Relaxed structures from a DFT study of these cases:
- a Ga vacancy near the interface of amorphous SiO2 on amorphous InGaZnO4
- a Ga vacancy with added H near the interface of amorphous SiO2 on amorphous InGaZnO4

They can include metastable forms and reference structures, such as a clean host or a free molecule. Learned potentials proposed many of the starting structures, and made any amorphous part.

A periodic cell (Ga19HIn20O150Si35Zn20, charge -2), relaxed in r2SCAN:
245
Lattice="11 0 0 0 11 0 0 0 26.3236" pbc="T T T"
O 7.649 9.908 0.14
Si 9.341 9.982 0.111
O 6.768 1.832 0.33
O 9.802 0.464 0.369
O 4.678 3.697 0.518
O 1.538 7.445 0.517
Zn 8.893 2.063 0.586
Zn 0.471 5.716 0.64
Ga 6.323 0.113 0.712
O 2.2 2.49 0.717
O 2.199 10.464 0.784
In 5.406 5.736 0.919
O 9.563 5.963 0.983
O 6.658 7.398 1.148
O 9.985 8.955 1.21
Zn 2.958 3.84 2.038
In 8.643 7.461 1.953
Ga 0.912 8.581 1.989
In 1.951 0.957 2.205
O 9.042 3.138 2.15
O 1.05 4.664 2.23
O 6.109 10.679 2.451
O 4.297 5.312 2.648
Zn 4.686 9.27 2.741
O 2.728 8.355 2.822
Ga 10.67 3.521 2.878
O 6.002 2.725 3.048
O 10.94 7.357 3.121
O 0.795 10.16 3.105
O 0.432 1.907 3.274
O 3.576 10.835 3.293
O 3.131 2.451 3.45
Zn 7.891 2.367 3.475
Ga 5.575 4.384 3.723
O 8.166 8.419 3.708
Zn 3.673 6.895 3.756
O 7.027 5.497 3.909
Zn 7.441 10.17 3.853
In 5.089 1.11 3.99
Zn 0.741 5.789 4.059
Ga 2.302 9.775 4.147
O 8.634 0.661 4.181
O 5.173 8.082 4.236
O 10.306 4.4 4.5
In 10.701 0.479 4.644
Zn 6.83 7.265 4.912
In 9.94 8.052 4.859
O 2.461 6.024 4.959
Ga 2.613 2.138 5.218
O 6.171 10.744 5.225
O 1.83 0.46 5.359
O 7.341 2.858 5.383
O 4.784 4.425 5.377
In 8.273 4.774 5.523
O 2.77 8.89 5.652
O 10.72 9.694 5.739
O 4.337 1.806 5.892
O 8.575 6.817 5.867
O 0.234 6.793 6.047
Zn 5.035 9.238 5.982
In 8.023 1.058 6.344
O 10.2 1.706 6.312
O 1.887 3.506 6.259
Zn 10.895 3.525 6.273
Ga 3.252 4.884 6.332
Ga 1.963 7.397 6.448
Ga 5.662 3.272 6.616
O 6.168 7.853 6.971
In 2.07 10.374 7.241
O 6.814 4.589 7.312
O 9.554 4.602 7.266
O 8.302 10.273 7.339
O 3.225 6.374 7.438
O 6.217 1.629 7.545
Ga 10.048 6.447 7.506
O 4.232 10.084 7.579
Ga 4.524 0.886 7.725
Zn 10.194 9.597 7.655
O 4.051 3.792 7.841
O 1.435 8.478 7.937
Ga 7.54 8.677 7.922
O 2.745 1.256 8.105
O 9.252 7.957 8.236
Zn 5.121 6.8 8.303
Zn 10.444 1.533 8.386
O 8.566 2.073 8.423
Ga 2.424 2.988 8.529
Ga 7.982 3.882 8.548
O 0.413 10.868 8.46
O 0.407 5.999 8.756
O 0.586 3.145 8.896
Ga 6.897 1.36 9.349
In 2.039 7.163 9.461
O 5.049 0.749 9.649
O 4.046 7.887 9.587
O 6.883 9.145 9.59
Zn 4.922 4.116 9.732
O 8.926 5.013 9.712
O 6.678 3.196 9.822
Ga 10.78 4.598 9.764
O 5.657 5.864 9.987
In 4.837 9.693 9.974
O 3.198 3.199 10.272
Zn 1.002 10.092 10.262
H 8.493 5.462 10.461
O 2.925 5.869 10.811
O 10.303 10.771 10.813
O 7.613 0.649 10.879
In 8.511 9.622 10.899
O 2.92 10.403 10.946
O 1.301 8.333 11.127
Ga 4.545 6.714 11.213
In 3.411 1.383 11.26
O 9.596 2.719 11.393
O 0.247 5.059 11.481
O 9.178 7.659 11.469
Zn 2.09 4.288 11.552
In 7.501 2.617 11.778
Ga 10.564 1.243 11.909
O 1.314 1.903 11.986
O 4.777 8.537 12.047
O 5.39 2.227 12.135
In 0.074 7.098 12.325
O 7.638 4.507 12.6
Zn 9.79 4.226 12.66
In 2.703 9.043 12.767
O 7.532 9.564 12.786
O 4.551 5.814 13.049
Zn 8.487 7.863 13.296
O 9.948 0.214 13.419
O 3.473 1.201 13.435
O 2.143 7.003 13.421
O 2.415 4.304 13.486
Ga 5.789 9.226 13.529
Zn 7.898 0.246 13.647
Si 5.051 1.587 13.621
O 5.877 0.182 13.777
O 9.898 5.865 13.756
O 10.331 8.519 13.772
O 1.351 10.237 13.774
In 6.089 4.487 13.939
Si 3.092 5.749 13.862
In 1.739 2.321 14.047
O 8.117 2.103 14.062
O 10.667 2.921 14.06
Si 10.812 10.006 14.146
O 6.805 7.803 14.387
O 4.111 9.212 14.556
O 5.307 2.745 14.684
Si 9.349 2.654 14.976
Si 9.64 5.591 15.329
O 3.41 5.766 15.465
O 8.948 4.133 15.555
O 6.291 5.512 15.654
Si 7.022 6.91 15.742
O 10.39 10.189 15.726
O 8.642 6.733 15.905
O 1.962 2.221 16.044
O 0.05 5.641 16.122
Si 4 9.784 16.082
O 9.676 1.681 16.239
O 5.354 10.617 16.36
O 2.719 10.706 16.401
O 7.889 10.824 16.535
Si 9.487 0.127 16.657
O 4.442 3.839 17.012
Si 3.61 5.204 16.964
O 6.483 7.727 17.025
Si 2.42 1.144 17.115
O 4.005 8.601 17.186
Si 6.5 0.235 17.276
O 6.304 1.84 17.375
O 2.129 4.969 17.616
Si 0.615 5.524 17.612
Si 4.968 2.614 17.891
Si 5.117 7.658 17.881
O 3.76 1.544 17.967
O 4.42 6.212 17.954
O 9.915 10.841 18.188
O 1.286 0.973 18.264
O 0.622 7.019 18.264
O 10.626 4.588 18.508
O 6.43 10.637 18.792
Si 10.923 0.749 19.063
O 10.081 2.109 19.326
O 5.378 3.165 19.371
O 5.622 8.169 19.351
O 2.63 8.158 19.641
Si 1.195 7.405 19.708
Si 10.363 3.621 19.769
Si 5.838 9.677 19.939
O 3.134 3.974 20.44
O 4.334 10.049 20.447
O 0.263 0.045 20.474
O 0.181 8.402 20.484
Si 4.723 3.868 20.645
O 1.405 6.051 20.557
O 0.67 3.547 20.702
O 9.14 4.165 20.711
O 5.225 5.398 20.853
Si 3.338 8.87 20.922
Si 1.808 4.591 21.09
Si 0.595 9.73 21.332
O 6.75 9.767 21.265
O 4.057 7.694 21.798
O 2.157 9.596 21.753
O 5.032 3.005 21.977
Si 5.015 6.423 22.084
Si 8.859 3.941 22.288
O 6.504 6.929 22.407
O 7.601 2.963 22.501
O 1.952 4.737 22.684
O 10.801 9.802 22.714
O 8.914 7.985 22.839
Si 6.751 10.323 22.806
O 6.085 0.801 22.879
Si 6.151 2.402 22.97
O 10.201 3.405 23.004
O 8.535 5.359 23.066
Si 7.857 6.844 23.241
O 8.325 10.546 23.171
O 4.399 5.565 23.341
Si 9.437 9.413 23.438
O 6.071 9.302 23.828
Si 2.944 5.062 23.902
O 5.823 2.893 24.475
Si 10.614 3.397 24.581
O 2.375 6.347 24.717
O 0.792 2.316 24.802
O 2.996 3.691 24.771
O 7.578 6.891 24.841
O 9.736 9.297 25.01
O 3.061 0.923 25.083
O 2.852 9.066 25.075
O 10.945 4.884 25.182
O 9.18 3.108 25.318
Si 2.299 2.353 25.429
In 8.732 5.212 25.626
Si 2.753 7.563 25.726
In 6.183 8.417 25.66
Si 3.213 10.472 25.866
Si 5.991 3.168 26.065
O 4.304 7.249 26.208
O 6.917 4.505 26.307
O 4.821 10.275 26.293

A periodic cell (Ga19HIn20O150Si35Zn20, charge -2), relaxed in r2SCAN:
245
Lattice="11 0 0 0 11 0 0 0 26.3236" pbc="T T T"
O 4.801 10.306 0.01
O 7.64 9.944 0.135
Si 9.333 10.038 0.087
O 6.755 1.868 0.339
O 9.78 0.519 0.367
O 4.668 3.726 0.54
O 1.55 7.473 0.52
Zn 8.874 2.119 0.605
Zn 0.461 5.76 0.637
Ga 6.319 0.146 0.729
O 2.188 2.515 0.739
O 2.173 10.476 0.806
In 5.409 5.774 0.914
O 9.553 6.005 0.986
O 6.664 7.435 1.132
O 9.999 9.009 1.176
In 8.652 7.531 1.935
Zn 2.978 3.878 2.034
Ga 0.935 8.657 1.97
In 1.954 0.996 2.227
O 9.057 3.167 2.185
O 1.062 4.708 2.225
O 6.119 10.735 2.477
O 4.322 5.355 2.656
O 2.725 8.417 2.842
Zn 4.686 9.341 2.752
Ga 10.688 3.569 2.896
O 6.031 2.769 3.079
O 10.952 7.425 3.099
O 0.801 10.226 3.122
O 0.467 1.969 3.327
O 3.571 10.897 3.322
Zn 7.913 2.401 3.522
O 3.166 2.513 3.476
Ga 5.598 4.431 3.734
Zn 3.692 6.946 3.738
O 8.176 8.478 3.7
O 7.052 5.545 3.926
Zn 7.443 10.227 3.903
In 5.099 1.167 4.026
Zn 0.761 5.86 4.029
O 8.641 0.708 4.234
O 5.184 8.133 4.218
Ga 2.297 9.825 4.176
O 10.336 4.468 4.51
In 10.708 0.538 4.682
In 9.956 8.117 4.838
O 2.479 6.073 4.94
Zn 6.842 7.319 4.898
Ga 2.652 2.193 5.233
O 6.152 10.795 5.258
O 1.854 0.531 5.416
O 7.348 2.907 5.436
O 4.823 4.47 5.395
In 8.283 4.837 5.544
O 2.822 8.959 5.681
O 10.817 9.722 5.716
O 8.605 6.891 5.876
O 4.357 1.854 5.963
O 0.263 6.869 6.037
Zn 5.032 9.279 5.99
O 10.199 1.794 6.322
O 1.94 3.546 6.319
Zn 10.932 3.601 6.272
Ga 3.288 4.963 6.311
In 8.022 1.134 6.436
Ga 1.977 7.473 6.454
Ga 5.698 3.34 6.676
O 6.182 7.874 6.925
O 8.364 10.246 7.176
O 9.579 4.669 7.256
In 2.145 10.445 7.28
O 6.863 4.659 7.354
O 3.221 6.433 7.424
Ga 10.086 6.508 7.493
Zn 10.239 9.64 7.62
O 4.285 10.153 7.624
O 6.252 1.734 7.682
Ga 4.611 0.94 7.806
Ga 7.578 8.705 7.835
O 4.104 3.896 7.855
O 1.455 8.55 7.973
O 2.843 1.302 8.311
Zn 10.484 1.608 8.349
Zn 5.212 6.826 8.322
O 9.28 8.002 8.265
O 0.444 10.944 8.407
O 8.594 2.088 8.508
Ga 2.461 3.096 8.459
Ga 8.079 3.968 8.577
O 0.405 6.031 8.75
O 0.636 3.186 8.852
In 2.086 7.137 9.427
O 4.086 7.899 9.519
O 6.901 9.169 9.494
Ga 6.954 1.478 9.619
Ga 10.758 4.596 9.748
O 5.13 0.757 9.801
Zn 4.959 4.208 9.762
O 6.735 3.312 9.886
O 8.948 4.877 9.917
O 5.762 5.937 10.04
In 4.866 9.679 9.982
Zn 0.957 9.925 10.12
O 3.25 3.229 10.244
H 8.966 6.761 10.574
O 3.07 5.859 10.695
O 10.26 10.583 10.686
O 2.834 10.281 10.806
In 3.139 1.288 10.899
In 8.459 9.549 10.875
O 7.781 0.629 11.012
O 1.268 8.236 11.105
Ga 4.59 6.747 11.245
O 9.159 7.416 11.273
O 0.49 5.079 11.367
O 9.738 2.815 11.454
Zn 2.344 4.344 11.559
Ga 10.409 1.125 11.697
In 7.84 3.65 11.703
O 1.198 1.696 11.859
O 4.667 8.534 12.027
O 5.88 2.709 12.334
In 0.091 7.006 12.357
O 7.388 9.07 12.562
In 2.603 9.056 12.728
Zn 10.831 3.94 12.786
O 7.301 5.3 12.792
Zn 7.761 7.162 12.825
O 3.655 1.309 12.946
Zn 7.803 0.673 13.013
O 4.41 5.767 13.055
O 9.741 0.197 13.231
Si 5.187 1.683 13.426
O 5.973 0.214 13.469
O 2.227 4.319 13.48
O 2.08 7.042 13.456
O 10.347 8.565 13.468
Ga 5.752 9.246 13.487
O 10.121 5.614 13.649
O 1.227 10.449 13.719
O 8.185 2.43 13.841
In 1.764 1.685 13.931
Si 2.967 5.73 13.882
In 5.842 4.378 14.016
Si 10.645 10.026 13.981
O 10.843 2.662 14.2
O 3.996 9.411 14.443
O 6.407 7.789 14.489
O 5.142 2.565 14.759
Si 9.374 2.659 14.921
Si 9.671 5.588 15.204
O 3.339 5.739 15.472
O 8.57 6.734 15.508
O 9.097 4.124 15.571
O 10.225 10.154 15.557
O 6.268 5.405 15.697
Si 6.94 6.843 15.688
O 2.166 2.046 15.861
Si 3.995 9.78 16.033
O 10.99 5.803 16.123
O 9.473 1.618 16.157
O 5.305 10.698 16.249
O 2.678 10.567 16.535
Si 9.385 0.065 16.577
O 7.809 10.717 16.62
O 4.354 3.823 17.031
Si 3.537 5.196 16.98
O 4.162 8.52 17.02
Si 2.458 1.092 17.092
O 6.614 7.523 17.133
Si 6.426 0.245 17.255
O 6.29 1.857 17.372
O 2.043 4.981 17.614
Si 0.535 5.559 17.602
Si 4.941 2.61 17.887
Si 5.177 7.585 17.862
O 3.768 1.5 17.98
O 4.359 6.199 17.967
O 9.973 10.816 18.067
O 1.249 1.124 18.169
O 0.539 7.029 18.302
O 10.557 4.584 18.473
O 6.269 10.652 18.766
Si 10.915 0.765 18.966
O 10.034 2.091 19.289
O 5.565 8.171 19.341
O 5.343 3.172 19.368
O 2.554 8.162 19.645
Si 10.319 3.606 19.734
Si 1.12 7.407 19.738
Si 5.747 9.682 19.926
O 0.309 0.034 20.353
O 3.103 4.016 20.432
O 0.105 8.403 20.513
O 4.25 10.042 20.457
Si 4.692 3.892 20.634
O 1.336 6.06 20.597
O 0.635 3.545 20.665
O 9.105 4.14 20.696
O 5.216 5.415 20.845
Si 3.266 8.858 20.931
Si 1.76 4.592 21.088
O 6.671 9.796 21.249
Si 0.545 9.759 21.297
O 4.004 7.687 21.795
O 2.087 9.575 21.775
O 4.992 3.041 21.978
Si 4.986 6.433 22.077
Si 8.829 3.957 22.278
O 6.465 6.962 22.415
O 7.564 2.991 22.521
O 10.707 9.927 22.645
O 1.917 4.71 22.689
O 8.881 8.034 22.822
Si 6.672 10.352 22.79
O 6.015 0.833 22.868
Si 6.106 2.433 22.97
O 10.17 3.429 23.008
O 8.518 5.396 23.025
Si 7.838 6.876 23.218
O 8.239 10.582 23.168
O 4.369 5.566 23.328
Si 9.383 9.477 23.406
O 5.994 9.336 23.824
Si 2.913 5.074 23.895
O 5.781 2.911 24.483
Si 10.591 3.434 24.583
O 2.357 6.376 24.699
O 0.766 2.353 24.822
O 2.971 3.721 24.797
O 7.575 6.925 24.824
O 9.721 9.374 24.974
O 3.032 0.946 25.11
O 2.846 9.095 25.083
O 10.926 4.926 25.176
O 9.16 3.155 25.331
Si 2.274 2.38 25.446
In 8.719 5.26 25.625
In 6.174 8.452 25.647
Si 2.75 7.584 25.713
Si 3.195 10.495 25.887
Si 5.971 3.196 26.067
O 4.302 7.267 26.188
O 6.899 4.537 26.292

A periodic cell (Ga19HIn20O150Si35Zn20), relaxed in r2SCAN:
245
Lattice="11 0 0 0 11 0 0 0 26.3236" pbc="T T T"
Si 9.332 10.104 0.093
O 4.746 10.301 0.109
O 7.636 9.98 0.163
O 6.723 1.909 0.392
O 9.758 0.575 0.459
O 1.565 7.478 0.527
Zn 8.84 2.176 0.64
O 4.645 3.768 0.585
Zn 0.462 5.791 0.602
Ga 6.3 0.172 0.732
O 2.166 2.513 0.743
O 2.088 10.43 0.818
In 5.424 5.814 0.952
O 9.558 6.038 1.005
O 10.031 9.051 1.145
O 6.668 7.485 1.159
In 8.667 7.602 1.905
Ga 0.945 8.747 1.9
Zn 3.023 3.888 1.988
In 1.907 1.015 2.211
O 9.075 3.243 2.223
O 1.091 4.749 2.215
O 6.093 10.82 2.498
O 4.328 5.416 2.702
Zn 4.639 9.412 2.667
O 2.714 8.473 2.841
Ga 10.72 3.63 2.898
O 10.986 7.494 3.093
O 0.758 10.276 3.145
O 6.047 2.861 3.185
O 3.529 10.95 3.315
O 0.493 2.041 3.373
Zn 7.902 2.507 3.537
O 3.187 2.562 3.468
Zn 3.69 7.016 3.74
O 8.218 8.601 3.665
Ga 5.594 4.526 3.799
O 7.056 5.644 3.899
Zn 0.842 5.933 3.917
Zn 7.434 10.327 3.885
In 5.055 1.23 4.01
O 5.166 8.244 4.189
Ga 2.269 9.861 4.164
O 8.597 0.844 4.283
O 10.402 4.56 4.527
In 10.683 0.615 4.69
Zn 6.87 7.447 4.798
In 10.005 8.183 4.815
O 2.463 6.156 4.972
Ga 2.61 2.222 5.196
O 6.163 10.914 5.276
O 1.816 0.571 5.421
In 8.434 4.994 5.396
O 4.828 4.595 5.474
O 7.345 3.18 5.61
O 2.754 9.023 5.705
O 8.606 7.015 5.836
O 10.744 9.815 5.755
Zn 5.05 9.356 5.921
O 4.308 1.903 5.963
O 0.274 7.011 6.149
O 10.156 1.876 6.331
O 1.906 3.575 6.291
Ga 3.21 4.971 6.291
In 7.97 1.264 6.415
Zn 10.902 3.675 6.354
Ga 1.999 7.535 6.522
Ga 5.689 3.497 6.762
O 6.226 7.957 6.815
O 9.485 4.812 7.286
O 8.265 10.403 7.289
In 2.102 10.481 7.267
O 3.277 6.454 7.421
Ga 10.156 6.598 7.595
Zn 10.115 9.81 7.606
O 4.316 10.127 7.612
Ga 4.609 0.945 7.724
O 6.201 1.849 7.674
O 6.59 4.94 7.695
Ga 7.587 8.748 7.778
O 4.022 3.927 7.917
Zn 5.378 6.587 7.96
O 1.72 8.569 8.197
O 2.846 1.255 8.296
Zn 10.416 1.644 8.338
O 9.301 8.099 8.284
O 0.406 10.977 8.411
O 8.537 2.224 8.495
Ga 2.43 3.038 8.462
Ga 8.034 4.113 8.635
O 0.602 3.21 8.754
O 0.525 6.044 8.789
In 2.416 6.922 9.444
Ga 6.925 1.494 9.548
O 6.932 9.122 9.472
O 4.624 7.484 9.561
O 5.167 0.668 9.744
Ga 10.799 4.598 9.743
In 4.867 9.535 9.775
O 6.663 3.343 9.925
Zn 4.87 4.09 9.88
O 9.006 4.874 9.987
Zn 0.998 9.63 9.961
O 3.16 3.056 10.265
O 3.599 5.54 10.636
O 2.91 10.079 10.686
O 10.357 10.352 10.719
In 3.138 1.1 10.842
In 8.472 9.523 10.77
H 8.769 6.684 10.942
O 7.88 0.747 10.955
O 1.473 7.997 11.079
O 0.666 5.013 11.326
O 6.476 5.805 11.267
O 9.854 2.721 11.394
O 9.16 7.424 11.448
Ga 4.848 6.688 11.508
Ga 10.455 0.981 11.626
Zn 2.488 4.261 11.615
In 7.866 3.288 11.722
O 1.232 1.496 11.84
O 4.748 8.51 12.043
O 5.787 2.651 12.347
In 0.17 6.911 12.315
O 7.113 5.196 12.462
O 7.52 9.427 12.625
Zn 10.925 3.845 12.71
In 2.689 8.978 12.723
O 3.626 1.143 12.909
Zn 7.825 0.451 13.006
O 9.833 0.129 13.224
O 4.393 5.814 13.219
Si 5.116 1.595 13.436
Zn 8.424 7.84 13.372
O 5.952 0.192 13.532
O 2.26 4.305 13.508
O 2.055 7.018 13.516
O 10.323 8.456 13.534
Ga 5.782 9.27 13.485
O 10.174 5.517 13.584
O 8.204 2.324 13.738
O 1.267 10.272 13.731
In 1.748 1.515 13.913
In 5.709 4.267 13.962
Si 2.927 5.719 13.991
Si 10.678 9.954 14.008
O 10.87 2.599 14.148
O 6.642 7.839 14.402
O 4.047 9.314 14.457
O 5.016 2.497 14.752
Si 9.393 2.575 14.84
Si 9.737 5.478 15.147
O 8.647 6.683 15.371
O 9.072 4.047 15.459
O 6.356 5.346 15.505
O 3.286 5.728 15.568
Si 7 6.782 15.6
O 10.21 10.073 15.56
O 2.156 1.943 15.815
O 9.466 1.547 16.077
O 0.018 5.671 16.107
Si 4.017 9.713 16.052
O 5.304 10.657 16.255
O 2.684 10.484 16.53
Si 9.373 0.015 16.573
O 7.797 10.678 16.599
O 4.357 3.789 17.032
O 4.216 8.445 17.017
Si 2.451 1.018 17.074
Si 3.519 5.151 17.063
O 6.64 7.4 17.05
Si 6.423 0.216 17.262
O 6.276 1.828 17.364
Si 0.514 5.491 17.627
O 2.033 4.933 17.697
Si 4.924 2.565 17.9
Si 5.236 7.514 17.856
O 3.752 1.452 17.954
O 4.405 6.139 18.002
O 1.226 1.077 18.125
O 9.957 10.788 18.057
O 0.478 6.977 18.279
O 10.522 4.522 18.472
O 6.283 10.629 18.769
Si 10.909 0.732 18.959
O 10.023 2.05 19.286
O 5.674 8.124 19.302
O 5.298 3.118 19.386
O 2.513 8.074 19.611
Si 1.056 7.366 19.722
Si 10.305 3.559 19.755
Si 5.753 9.639 19.914
O 0.329 0.009 20.334
O 3.1 4.081 20.44
O 4.223 9.95 20.361
O 0.061 8.393 20.478
O 1.228 6.027 20.603
O 0.636 3.498 20.665
Si 4.68 3.874 20.653
O 9.092 4.102 20.709
O 5.286 5.367 20.864
Si 3.242 8.784 20.881
Si 1.728 4.582 21.099
Si 0.537 9.728 21.277
O 6.618 9.787 21.267
O 4.001 7.628 21.743
O 2.079 9.508 21.741
O 4.938 3.02 22.003
Si 4.998 6.399 22.075
Si 8.8 3.959 22.292
O 7.516 3.023 22.549
O 6.449 6.977 22.454
O 10.708 9.925 22.627
O 1.889 4.702 22.7
Si 6.652 10.368 22.798
O 5.991 0.843 22.893
O 8.872 8.056 22.854
Si 6.067 2.442 22.996
O 10.137 3.421 23.026
O 8.517 5.412 23.025
O 8.228 10.606 23.131
Si 7.836 6.887 23.232
O 4.358 5.539 23.32
Si 9.376 9.514 23.395
Si 2.906 5.048 23.894
O 5.986 9.373 23.862
O 5.742 2.915 24.517
Si 10.563 3.436 24.595
O 2.367 6.344 24.724
O 0.731 2.346 24.841
O 2.959 3.691 24.797
O 7.581 6.935 24.845
O 9.715 9.48 24.968
O 2.991 0.919 25.146
O 2.845 9.081 25.091
O 10.908 4.928 25.185
Si 2.243 2.366 25.446
O 9.132 3.175 25.355
In 8.71 5.278 25.646
Si 2.762 7.566 25.715
In 6.184 8.457 25.652
Si 3.152 10.47 25.915
Si 5.94 3.227 26.091
O 4.315 7.273 26.2
O 6.878 4.562 26.318

A periodic cell (Ga19HIn20O150Si35Zn20, charge +1, net moment 1 μB), relaxed in r2SCAN:
245
Lattice="11 0 0 0 11 0 0 0 26.3236" pbc="T T T"
O 6.887 4.549 0.008
Si 9.336 10.096 0.112
O 4.739 10.284 0.131
O 7.641 9.972 0.188
O 6.726 1.899 0.402
O 9.772 0.561 0.492
O 1.571 7.466 0.53
Zn 8.849 2.164 0.614
O 4.649 3.758 0.587
Zn 0.466 5.783 0.594
Ga 6.297 0.163 0.734
O 2.161 2.499 0.742
O 2.079 10.406 0.822
In 5.425 5.805 0.945
O 9.561 6.025 1.01
O 6.657 7.483 1.172
O 10.034 9.038 1.161
In 8.657 7.59 1.896
Ga 0.946 8.741 1.888
Zn 3.034 3.875 1.972
In 1.897 1 2.202
O 9.101 3.233 2.204
O 1.105 4.741 2.214
O 6.084 10.819 2.507
O 4.336 5.414 2.708
Zn 4.631 9.404 2.653
O 2.729 8.464 2.841
Ga 10.738 3.621 2.891
O 0.007 7.485 3.096
O 6.058 2.861 3.201
O 0.752 10.263 3.154
O 3.522 10.946 3.323
O 0.517 2.042 3.4
Zn 7.907 2.487 3.479
O 3.198 2.561 3.461
Zn 3.702 7.011 3.744
O 8.216 8.586 3.668
Ga 5.598 4.527 3.803
O 7.061 5.644 3.908
Zn 0.859 5.923 3.901
Zn 7.438 10.318 3.865
In 5.051 1.227 4.003
O 5.171 8.254 4.213
Ga 2.27 9.845 4.156
O 8.59 0.847 4.266
O 10.417 4.544 4.529
In 10.67 0.613 4.689
Zn 6.88 7.444 4.806
In 10.013 8.174 4.8
O 2.467 6.151 4.983
Ga 2.579 2.208 5.167
O 6.195 10.933 5.29
O 1.787 0.562 5.427
In 8.459 4.979 5.367
O 4.832 4.6 5.485
O 7.334 3.196 5.646
O 2.726 9.021 5.711
O 8.623 6.998 5.849
O 10.661 9.827 5.769
O 4.276 1.879 5.944
Zn 5.067 9.363 5.919
O 0.271 7.019 6.152
O 10.111 1.858 6.349
O 1.889 3.554 6.298
Ga 3.201 4.954 6.288
In 7.931 1.247 6.388
Zn 10.875 3.653 6.366
Ga 1.996 7.522 6.522
Ga 5.71 3.517 6.761
O 6.233 7.968 6.846
O 9.46 4.805 7.292
In 2.069 10.471 7.26
O 3.28 6.441 7.432
O 8.211 10.462 7.43
Ga 10.116 6.603 7.566
Zn 10.074 9.825 7.618
O 4.317 10.125 7.603
Ga 4.577 0.951 7.67
O 6.167 1.863 7.675
O 6.532 4.933 7.793
Ga 7.57 8.764 7.831
O 3.983 3.895 7.893
Zn 5.352 6.599 7.954
O 1.726 8.567 8.208
O 2.822 1.231 8.295
O 9.284 8.105 8.3
Zn 10.364 1.629 8.351
Ga 2.375 3.012 8.413
O 0.384 10.97 8.43
O 8.496 2.243 8.545
O 0.557 3.203 8.744
Ga 8.02 4.128 8.686
O 0.518 6.057 8.767
In 2.4 6.91 9.435
Ga 6.891 1.494 9.512
O 6.914 9.086 9.543
O 4.608 7.486 9.591
O 5.144 0.671 9.741
Ga 10.792 4.622 9.716
In 4.844 9.549 9.747
Zn 4.812 4.036 9.766
O 6.613 3.343 10.004
O 9.014 4.927 9.992
Zn 0.975 9.611 9.95
O 3.113 3.044 10.232
O 3.631 5.502 10.636
O 2.899 10.066 10.69
O 10.338 10.36 10.737
In 3.119 1.089 10.805
In 8.462 9.53 10.805
H 8.86 6.69 10.924
O 7.779 0.804 11.029
O 1.484 7.986 11.084
O 0.667 5 11.32
O 6.561 5.863 11.333
O 9.828 2.678 11.406
Ga 4.78 6.715 11.498
O 9.179 7.431 11.48
Zn 2.473 4.228 11.605
Ga 10.495 0.965 11.668
In 7.806 2.993 11.78
O 1.25 1.51 11.857
O 4.756 8.506 12.061
O 6.979 5.131 12.349
In 0.19 6.903 12.319
O 5.776 2.702 12.543
Zn 10.85 3.842 12.669
In 2.7 9.007 12.726
O 7.553 9.413 12.682
O 3.632 1.09 12.876
Zn 7.87 0.362 13.156
O 4.432 5.818 13.22
O 9.874 0.106 13.263
Si 5.083 1.516 13.496
O 2.338 4.289 13.509
O 2.079 7.018 13.518
Zn 8.502 7.88 13.458
Ga 5.787 9.225 13.514
O 5.961 0.151 13.555
O 10.167 5.516 13.579
O 10.389 8.449 13.573
O 8.222 2.247 13.826
O 1.31 10.286 13.756
In 1.781 1.55 13.931
Si 2.951 5.729 13.983
O 10.887 2.611 14.124
Si 10.735 9.948 14.055
In 5.463 4.165 14.192
O 6.657 7.771 14.381
O 4.069 9.293 14.476
O 4.86 2.331 14.856
Si 9.444 2.56 14.882
Si 9.769 5.469 15.155
O 8.68 6.681 15.381
O 9.115 4.036 15.477
O 6.474 5.265 15.464
O 3.37 5.692 15.552
Si 7.028 6.737 15.592
O 10.256 10.056 15.601
O 2.082 1.947 15.856
O 9.571 1.542 16.119
O 0.057 5.677 16.097
Si 4.042 9.707 16.071
O 5.35 10.622 16.272
O 2.716 10.498 16.52
Si 9.424 0.011 16.611
O 7.839 10.706 16.58
O 4.415 3.799 17.014
O 6.631 7.347 17.028
O 4.223 8.434 17.032
Si 2.45 1.016 17.095
Si 3.54 5.144 17.078
Si 6.462 0.21 17.271
O 6.297 1.822 17.363
Si 0.535 5.492 17.628
O 2.052 4.916 17.675
O 3.763 1.47 17.945
Si 4.948 2.562 17.906
Si 5.248 7.505 17.867
O 4.411 6.133 18.02
O 9.972 10.77 18.101
O 1.257 1.026 18.178
O 0.517 6.978 18.274
O 10.536 4.527 18.462
O 6.34 10.623 18.775
Si 10.921 0.726 19.002
O 10.039 2.057 19.276
O 5.723 8.119 19.293
O 5.314 3.124 19.385
O 2.545 8.073 19.609
Si 1.086 7.37 19.724
Si 10.318 3.566 19.751
Si 5.795 9.632 19.918
O 4.26 9.944 20.343
O 0.308 0.026 20.396
O 3.116 4.079 20.434
O 0.095 8.402 20.475
O 1.252 6.026 20.597
O 0.652 3.501 20.653
Si 4.694 3.873 20.66
O 9.107 4.111 20.703
O 5.301 5.365 20.87
Si 3.272 8.789 20.878
Si 1.744 4.58 21.097
Si 0.562 9.726 21.302
O 6.65 9.775 21.275
O 4.025 7.631 21.743
O 2.115 9.524 21.732
O 4.949 3.011 22.004
Si 5.01 6.396 22.083
Si 8.813 3.961 22.288
O 7.527 3.027 22.541
O 6.459 6.973 22.469
O 1.9 4.692 22.698
O 10.754 9.879 22.669
Si 6.687 10.367 22.803
O 6.021 0.839 22.89
O 8.884 8.048 22.869
Si 6.085 2.438 22.995
O 10.152 3.418 23.014
O 8.53 5.406 23.034
O 8.265 10.604 23.127
Si 7.848 6.881 23.244
O 4.363 5.534 23.324
Si 9.399 9.501 23.411
Si 2.914 5.035 23.895
O 6.018 9.38 23.875
O 5.759 2.908 24.519
Si 10.57 3.424 24.585
O 2.369 6.325 24.731
O 0.733 2.33 24.836
O 2.966 3.675 24.796
O 7.588 6.924 24.858
O 9.714 9.471 24.989
O 2.848 9.067 25.091
O 2.992 0.902 25.156
O 10.912 4.912 25.189
O 9.132 3.161 25.335
Si 2.244 2.351 25.442
In 8.717 5.262 25.645
Si 2.766 7.551 25.714
In 6.192 8.447 25.653
Si 3.15 10.452 25.919
Si 5.947 3.218 26.093
O 4.321 7.262 26.197
